Relaxed structures: Pnma Ir2Si(001) on P-6m2 WC(10-10)

3 cells of Ir2Si(001) on 8 of WC(10-10), with [010] along [1-213]; the film is strained by +3.7% and +1.1% in the plane and −2.5% along its normal. The learned potential PET-MAD placed the film on the substrate, for up to three pairs of terminations. DFT then relaxed up to 6 Å on each side of the interface, with the rest of the substrate held and the rest of the film rigid, and the same atoms of each slab alone.

The interface (40 C, 48 Ir, 24 Si and 40 W atoms), relaxed in r2SCAN+rVV10:
152
Lattice="2.8329 2.9049 0 -11.3315 11.6196 0 0 0 40.32" pbc="T T F"
W -0.002 2.904 7.257
W 2.83 2.905 7.257
W -2.835 5.809 7.257
W -0.002 5.809 7.257
W -5.668 8.714 7.257
W -2.835 8.714 7.257
W -8.501 11.619 7.257
W -5.668 11.619 7.257
C 1.413 1.452 7.983
C -1.42 4.357 7.983
C 1.413 4.357 7.983
C -4.253 7.262 7.983
C -1.42 7.262 7.983
C -7.086 10.167 7.983
C -4.253 10.167 7.983
C -7.086 13.072 7.983
W -0.002 1.452 9.688
W -2.834 4.357 9.688
W -0.002 4.357 9.688
W -5.667 7.262 9.688
W -2.834 7.262 9.688
W -8.5 10.167 9.688
W -5.667 10.167 9.688
W -8.5 13.072 9.688
C -1.422 2.905 10.544
C 1.411 2.905 10.544
C -4.254 5.81 10.544
C -1.422 5.81 10.544
C -7.087 8.715 10.544
C -4.254 8.715 10.544
C -9.92 11.62 10.544
C -7.087 11.62 10.544
W 0 0 12.218
W -2.833 2.905 12.218
W 0 2.905 12.218
W -5.666 5.81 12.218
W -2.833 5.81 12.218
W -8.499 8.715 12.218
W -5.666 8.715 12.218
W -8.499 11.62 12.218
C -1.416 1.452 13.056
C 1.416 1.452 13.056
C -4.249 4.357 13.056
C -1.416 4.357 13.056
C -7.082 7.262 13.056
C -4.249 7.262 13.056
C -9.915 10.167 13.056
C -7.082 10.167 13.056
W 0 1.45 14.723
W -2.821 4.375 14.721
W 0.007 4.373 14.716
W -5.67 7.256 14.737
W -2.828 7.266 14.729
W -8.504 10.156 14.746
W -5.673 10.154 14.743
W -8.502 13.06 14.737
C -1.415 2.92 15.553
C 1.419 2.908 15.565
C -4.228 5.807 15.557
C -1.394 5.828 15.556
C -7.095 8.692 15.584
C -4.263 8.699 15.574
C -9.923 11.618 15.581
C -7.091 11.61 15.585
W -0.02 0.045 17.229
W -2.808 2.925 17.225
W -0.011 2.935 17.21
W -2.809 5.807 17.232
W -2.817 8.68 17.221
W -5.668 8.66 17.255
W -8.512 11.634 17.27
W -5.681 11.609 17.275
C -7.114 10.139 17.945
C -1.445 1.491 17.974
C -1.348 4.378 17.976
C -4.227 7.223 18.028
C -4.253 10.041 18.033
C -7.117 13.092 17.964
C 1.35 1.507 18.053
C -4.207 4.392 18.063
Ir -0.133 1.458 19.621
Ir -0.056 4.438 19.64
Ir -3.929 5.765 19.691
Ir -3.983 8.514 19.683
Si -1.585 6.23 19.821
Ir -7.255 12.291 19.83
Ir -7.461 9.739 19.884
Si -5.203 10.404 19.883
Si -9.123 13.68 19.863
Ir -2.43 4.036 21.169
Ir -6.192 7.903 21.347
Ir -9.826 11.831 21.272
Ir 1.592 2.993 22.022
Si -0.134 4.646 22.011
Si -3.855 8.465 22.045
Ir -2.262 6.716 22.084
Ir -6.088 10.637 22.16
Si -7.674 12.405 22.16
Ir -1.059 2.706 23.252
Ir -4.82 6.523 23.308
Ir -8.635 10.439 23.339
Si 0.607 1.008 23.395
Si -3.163 4.784 23.372
Si -6.99 8.702 23.461
Ir -0.867 5.384 24.183
Ir -4.637 9.235 24.198
Ir -8.45 13.172 24.222
Ir 1.029 3.446 24.942
Ir -2.748 7.319 24.942
Ir -6.526 11.193 24.942
Si -1.281 2.896 25.684
Si -5.058 6.769 25.684
Si -8.836 10.642 25.684
Ir -2.966 4.646 25.878
Ir -6.743 8.52 25.878
Ir -10.52 12.393 25.878
Ir -0.364 4.871 26.983
Ir -4.141 8.744 26.983
Ir -7.918 12.617 26.983
Si 1.73 2.742 27.177
Si -2.047 6.615 27.177
Si -5.824 10.488 27.177
Ir -0.581 2.191 27.917
Ir -4.358 6.065 27.917
Ir -8.135 9.938 27.917
Ir -2.489 4.144 28.631
Ir -6.266 8.017 28.631
Ir -10.043 11.89 28.631
Si -0.19 4.682 29.415
Si -3.967 8.556 29.415
Si -7.744 12.429 29.415
Ir 1.519 2.93 29.626
Ir -2.258 6.803 29.626
Ir -6.035 10.676 29.626
Ir -1.116 2.726 30.612
Ir -4.894 6.599 30.612
Ir -8.671 10.472 30.612
Si 0.596 0.976 30.829
Si -3.182 4.85 30.829
Si -6.959 8.723 30.829
Ir -0.853 5.342 31.701
Ir -4.63 9.215 31.701
Ir -8.407 13.088 31.701
Ir 0.946 3.489 32.424
Ir -2.831 7.362 32.424
Ir -6.608 11.235 32.424
Si -1.424 3.002 32.979
Si -5.201 6.875 32.979
Si -8.978 10.748 32.979
Ir 0.658 0.876 33.104
Ir -3.119 4.749 33.104
Ir -6.896 8.622 33.104

The strained slab of Pnma Ir2Si(001) alone (48 Ir and 24 Si atoms), relaxed in r2SCAN+rVV10:
72
Lattice="2.8329 2.9049 0 -11.3315 11.6196 0 0 0 26.88" pbc="T T F"
Ir -0.124 4.485 6.727
Ir -3.902 8.359 6.727
Ir -7.679 12.232 6.727
Si 1.978 2.377 6.857
Si -1.8 6.25 6.857
Si -5.577 10.124 6.857
Ir -0.346 1.824 7.42
Ir -4.124 5.697 7.42
Ir -7.901 9.57 7.42
Ir -2.318 3.819 8.188
Ir -6.095 7.692 8.188
Ir -9.872 11.565 8.188
Si 0.005 4.338 9.006
Si -3.772 8.211 9.006
Si -7.549 12.084 9.006
Ir 1.695 2.59 9.24
Ir -2.082 6.463 9.24
Ir -5.859 10.336 9.24
Ir -0.935 2.397 10.255
Ir -4.712 6.27 10.256
Ir -8.489 10.143 10.255
Si -3.011 4.515 10.447
Si -6.788 8.388 10.447
Si -10.565 12.261 10.447
Ir -0.697 5.047 11.226
Ir -4.474 8.92 11.226
Ir -8.252 12.793 11.226
Ir 1.179 3.126 11.954
Ir -2.598 6.999 11.954
Ir -6.376 10.872 11.954
Si -1.131 2.575 12.696
Si -4.908 6.449 12.696
Si -8.686 10.322 12.696
Ir -2.816 4.326 12.89
Ir -6.593 8.199 12.89
Ir -10.37 12.072 12.89
Ir -0.214 4.55 13.995
Ir -3.991 8.424 13.995
Ir -7.768 12.297 13.995
Si 1.88 2.421 14.188
Si -1.897 6.295 14.188
Si -5.674 10.168 14.188
Ir -0.431 1.871 14.929
Ir -4.208 5.744 14.929
Ir -7.985 9.617 14.929
Ir -2.339 3.823 15.643
Ir -6.116 7.696 15.643
Ir -9.893 11.569 15.643
Si -0.04 4.362 16.427
Si -3.817 8.235 16.427
Si -7.594 12.108 16.427
Ir 1.669 2.609 16.638
Ir -2.108 6.482 16.638
Ir -5.885 10.356 16.638
Ir -0.966 2.405 17.624
Ir -4.744 6.279 17.624
Ir -8.521 10.152 17.624
Si -3.032 4.529 17.841
Si -6.809 8.402 17.841
Si -10.586 12.275 17.841
Ir -0.703 5.021 18.713
Ir -4.48 8.895 18.713
Ir -8.257 12.768 18.713
Ir 1.096 3.168 19.436
Ir -2.681 7.041 19.436
Ir -6.458 10.914 19.436
Si -1.274 2.682 19.991
Si -5.051 6.555 19.991
Si -8.828 10.428 19.991
Ir -2.969 4.428 20.116
Ir -6.746 8.302 20.116
Ir -10.523 12.175 20.116
